Relaxed crystal structures

ScFeGe (P-62m), relaxed in PBE:
{"group": "P-62m", "cell": {"a": 6.44, "c": 4.036}, "sites": [["Sc", "3g", 0.5731, 0, 0.5], ["Fe", "3f", 0.2205, 0, 0], ["Ge", "1b", 0, 0, 0.5], ["Ge", "2c", "1/3", "2/3", 0]]}
